Relaxed structures from a DFT study of the reaction I* + H* → HI(g) (recombinative desorption) at the two atoms of one dimer (Ge-I and Ge-H) on otherwise H-covered Si(001)-2×1

They can include metastable forms and reference structures, such as a clean host or a free molecule. Learned potentials proposed many of the starting structures, and made any amorphous part.

A slab (Ge2H47ISi110), relaxed in r2SCAN+rVV10 with the first 64 atoms held:
160
Lattice="15.3748 0 0 0 15.3748 0 0 0 27.5" pbc="T T F"
H 1.922 0.789 6
H 5.766 0.789 6
H 9.609 0.789 6
H 13.453 0.789 6
H 1.922 3.055 6
H 5.766 3.055 6
H 9.609 3.055 6
H 13.453 3.055 6
H 1.922 4.633 6
H 5.766 4.633 6
H 9.609 4.633 6
H 13.453 4.633 6
H 1.922 6.899 6
H 5.766 6.899 6
H 9.609 6.899 6
H 13.453 6.899 6
H 1.922 8.476 6
H 5.766 8.476 6
H 9.609 8.476 6
H 13.453 8.476 6
H 1.922 10.742 6
H 5.766 10.742 6
H 9.609 10.742 6
H 13.453 10.742 6
H 1.922 12.32 6
H 5.766 12.32 6
H 9.609 12.32 6
H 13.453 12.32 6
H 1.922 14.586 6
H 5.766 14.586 6
H 9.609 14.586 6
H 13.453 14.586 6
Si 1.922 1.922 6.968
Si 5.766 1.922 6.968
Si 9.609 1.922 6.968
Si 13.453 1.922 6.968
Si 1.922 5.766 6.968
Si 5.766 5.766 6.968
Si 9.609 5.766 6.968
Si 13.453 5.766 6.968
Si 1.922 9.609 6.968
Si 5.766 9.609 6.968
Si 9.609 9.609 6.968
Si 13.453 9.609 6.968
Si 1.922 13.453 6.968
Si 5.766 13.453 6.968
Si 9.609 13.453 6.968
Si 13.453 13.453 6.968
Si 0 1.922 8.327
Si 3.844 1.922 8.327
Si 7.687 1.922 8.327
Si 11.531 1.922 8.327
Si 0 5.766 8.327
Si 3.844 5.766 8.327
Si 7.687 5.766 8.327
Si 11.531 5.766 8.327
Si 0 9.609 8.327
Si 3.844 9.609 8.327
Si 7.687 9.609 8.327
Si 11.531 9.609 8.327
Si 0 13.453 8.327
Si 3.844 13.453 8.327
Si 7.687 13.453 8.327
Si 11.531 13.453 8.327
Si 3.876 0 9.684
Si 7.654 0 9.684
Si 11.565 0 9.684
Si 15.342 0 9.684
Si 3.874 3.842 9.681
Si 7.654 3.844 9.685
Si 11.565 3.843 9.683
Si 15.344 3.843 9.683
Si 3.876 7.687 9.685
Si 7.656 7.687 9.686
Si 11.564 7.687 9.686
Si 15.342 7.687 9.686
Si 3.874 11.532 9.682
Si 7.654 11.531 9.685
Si 11.565 11.532 9.683
Si 15.344 11.532 9.683
Si 1.922 0 10.959
Si 9.609 0 10.956
Si 1.922 3.844 10.959
Si 9.611 3.842 10.958
Si 1.922 7.687 10.96
Si 9.61 7.687 10.964
Si 1.922 11.531 10.959
Si 9.611 11.533 10.958
Si 5.765 0 11.126
Si 13.454 0 11.126
Si 5.761 3.839 11.121
Si 13.455 3.84 11.123
Si 5.766 7.687 11.127
Si 13.452 7.687 11.13
Si 5.761 11.536 11.121
Si 13.455 11.534 11.123
Si 1.922 1.922 12.275
Si 9.609 1.92 12.274
Si 1.923 5.765 12.276
Si 9.615 5.763 12.279
Si 1.923 9.609 12.276
Si 9.615 9.612 12.279
Si 1.922 13.453 12.275
Si 9.609 13.454 12.273
Si 5.764 1.921 12.528
Si 13.454 1.921 12.528
Si 5.752 5.759 12.521
Si 13.459 5.759 12.526
Si 5.752 9.616 12.521
Si 13.459 9.616 12.526
Si 5.764 13.454 12.528
Si 13.454 13.454 12.528
Si 7.782 5.715 13.747
Si 7.782 9.66 13.747
Si 0.11 1.922 13.768
Si 3.733 1.922 13.769
Si 7.796 1.917 13.766
Si 11.422 1.916 13.766
Si 11.433 5.736 13.769
Si 0.111 5.764 13.769
Si 3.731 5.766 13.775
Si 0.111 9.61 13.768
Si 3.732 9.609 13.775
Si 11.433 9.639 13.769
Si 0.11 13.453 13.769
Si 3.733 13.453 13.769
Si 7.796 13.458 13.766
Si 11.422 13.459 13.766
Si 0.718 0 14.988
Si 3.126 0 14.988
Si 8.404 0 14.987
Si 10.812 0 14.988
Si 0.718 3.843 14.989
Si 3.127 3.842 14.992
Si 8.404 3.826 14.998
Si 10.813 3.828 14.995
Si 0.717 7.687 14.987
Si 3.126 7.687 14.997
Ge 8.379 7.687 14.96
Ge 10.876 7.687 15.032
Si 0.718 11.532 14.989
Si 3.127 11.532 14.992
Si 8.404 11.549 14.998
Si 10.812 11.547 14.995
H 0.181 0 16.381
H 3.661 0.001 16.382
H 7.867 -0.001 16.38
H 11.35 0 16.38
H 0.179 3.843 16.382
H 3.663 3.841 16.385
H 7.857 3.837 16.386
H 11.353 3.83 16.386
H 0.177 7.687 16.378
H 3.653 7.687 16.392
H 0.18 11.531 16.382
H 3.663 11.534 16.385
H 7.856 11.538 16.385
H 11.352 11.546 16.387
H 11.376 7.687 16.482
I 7.34 7.687 17.298

A slab (Ge2H46Si110), relaxed in r2SCAN+rVV10 with the first 64 atoms held:
158
Lattice="15.3748 0 0 0 15.3748 0 0 0 27.5" pbc="T T F"
H 1.922 0.789 6
H 5.766 0.789 6
H 9.609 0.789 6
H 13.453 0.789 6
H 1.922 3.055 6
H 5.766 3.055 6
H 9.609 3.055 6
H 13.453 3.055 6
H 1.922 4.633 6
H 5.766 4.633 6
H 9.609 4.633 6
H 13.453 4.633 6
H 1.922 6.899 6
H 5.766 6.899 6
H 9.609 6.899 6
H 13.453 6.899 6
H 1.922 8.476 6
H 5.766 8.476 6
H 9.609 8.476 6
H 13.453 8.476 6
H 1.922 10.742 6
H 5.766 10.742 6
H 9.609 10.742 6
H 13.453 10.742 6
H 1.922 12.32 6
H 5.766 12.32 6
H 9.609 12.32 6
H 13.453 12.32 6
H 1.922 14.586 6
H 5.766 14.586 6
H 9.609 14.586 6
H 13.453 14.586 6
Si 1.922 1.922 6.968
Si 5.766 1.922 6.968
Si 9.609 1.922 6.968
Si 13.453 1.922 6.968
Si 1.922 5.766 6.968
Si 5.766 5.766 6.968
Si 9.609 5.766 6.968
Si 13.453 5.766 6.968
Si 1.922 9.609 6.968
Si 5.766 9.609 6.968
Si 9.609 9.609 6.968
Si 13.453 9.609 6.968
Si 1.922 13.453 6.968
Si 5.766 13.453 6.968
Si 9.609 13.453 6.968
Si 13.453 13.453 6.968
Si 0 1.922 8.327
Si 3.844 1.922 8.327
Si 7.687 1.922 8.327
Si 11.531 1.922 8.327
Si 0 5.766 8.327
Si 3.844 5.766 8.327
Si 7.687 5.766 8.327
Si 11.531 5.766 8.327
Si 0 9.609 8.327
Si 3.844 9.609 8.327
Si 7.687 9.609 8.327
Si 11.531 9.609 8.327
Si 0 13.453 8.327
Si 3.844 13.453 8.327
Si 7.687 13.453 8.327
Si 11.531 13.453 8.327
Si 3.874 0 9.682
Si 7.652 0 9.683
Si 11.563 0 9.684
Si 15.34 0 9.685
Si 3.88 3.844 9.685
Si 7.654 3.845 9.686
Si 11.566 3.843 9.682
Si 15.346 3.843 9.682
Si 3.878 7.687 9.685
Si 7.649 7.687 9.686
Si 11.557 7.687 9.686
Si 15.343 7.687 9.684
Si 3.88 11.53 9.685
Si 7.654 11.53 9.686
Si 11.566 11.531 9.682
Si 15.346 11.532 9.682
Si 1.92 0 10.958
Si 9.607 0 10.954
Si 1.924 3.843 10.958
Si 9.614 3.841 10.956
Si 1.922 7.687 10.958
Si 9.604 7.687 10.964
Si 1.924 11.531 10.958
Si 9.614 11.534 10.956
Si 5.761 0 11.122
Si 13.451 0 11.127
Si 5.766 3.848 11.131
Si 13.456 3.837 11.12
Si 5.762 7.687 11.134
Si 13.448 7.687 11.121
Si 5.766 11.527 11.131
Si 13.456 11.537 11.12
Si 1.921 1.922 12.274
Si 9.604 1.919 12.271
Si 1.924 5.765 12.274
Si 9.568 5.764 12.283
Si 1.924 9.61 12.274
Si 9.568 9.611 12.283
Si 1.921 13.453 12.274
Si 9.604 13.455 12.271
Si 5.761 1.92 12.523
Si 13.451 1.921 12.53
Si 5.774 5.766 12.54
Si 13.465 5.762 12.516
Si 5.775 9.608 12.54
Si 13.465 9.612 12.516
Si 5.761 13.454 12.523
Si 13.451 13.453 12.53
Si 0.108 1.921 13.768
Si 3.733 1.922 13.767
Si 7.789 1.921 13.762
Si 11.415 1.915 13.765
Si 11.438 5.701 13.754
Si 0.112 5.764 13.769
Si 3.736 5.767 13.767
Si 7.787 5.815 13.812
Si 0.112 9.611 13.769
Si 3.736 9.608 13.767
Si 7.787 9.56 13.812
Si 11.437 9.673 13.754
Si 0.108 13.453 13.768
Si 3.733 13.453 13.767
Si 7.789 13.454 13.762
Si 11.415 13.459 13.765
Ge 10.473 7.687 14.647
Si 0.717 0 14.988
Si 3.125 0 14.987
Si 8.395 0 14.982
Si 10.803 0 14.988
Si 0.719 3.841 14.988
Si 3.127 3.845 14.987
Si 10.773 3.818 14.993
Si 8.366 3.851 14.978
Si 0.715 7.687 14.987
Si 3.124 7.687 14.988
Si 0.719 11.533 14.988
Si 3.127 11.53 14.987
Si 8.366 11.524 14.978
Si 10.773 11.556 14.993
Ge 8.111 7.687 15.384
H 0.181 0 16.381
H 3.659 0 16.381
H 7.86 0 16.376
H 11.341 0 16.381
H 0.18 3.843 16.381
H 3.659 3.843 16.381
H 7.854 3.824 16.38
H 11.328 3.842 16.378
H 0.175 7.687 16.379
H 3.654 7.688 16.383
H 0.181 11.531 16.381
H 3.66 11.533 16.381
H 11.328 11.533 16.378
H 7.854 11.55 16.38
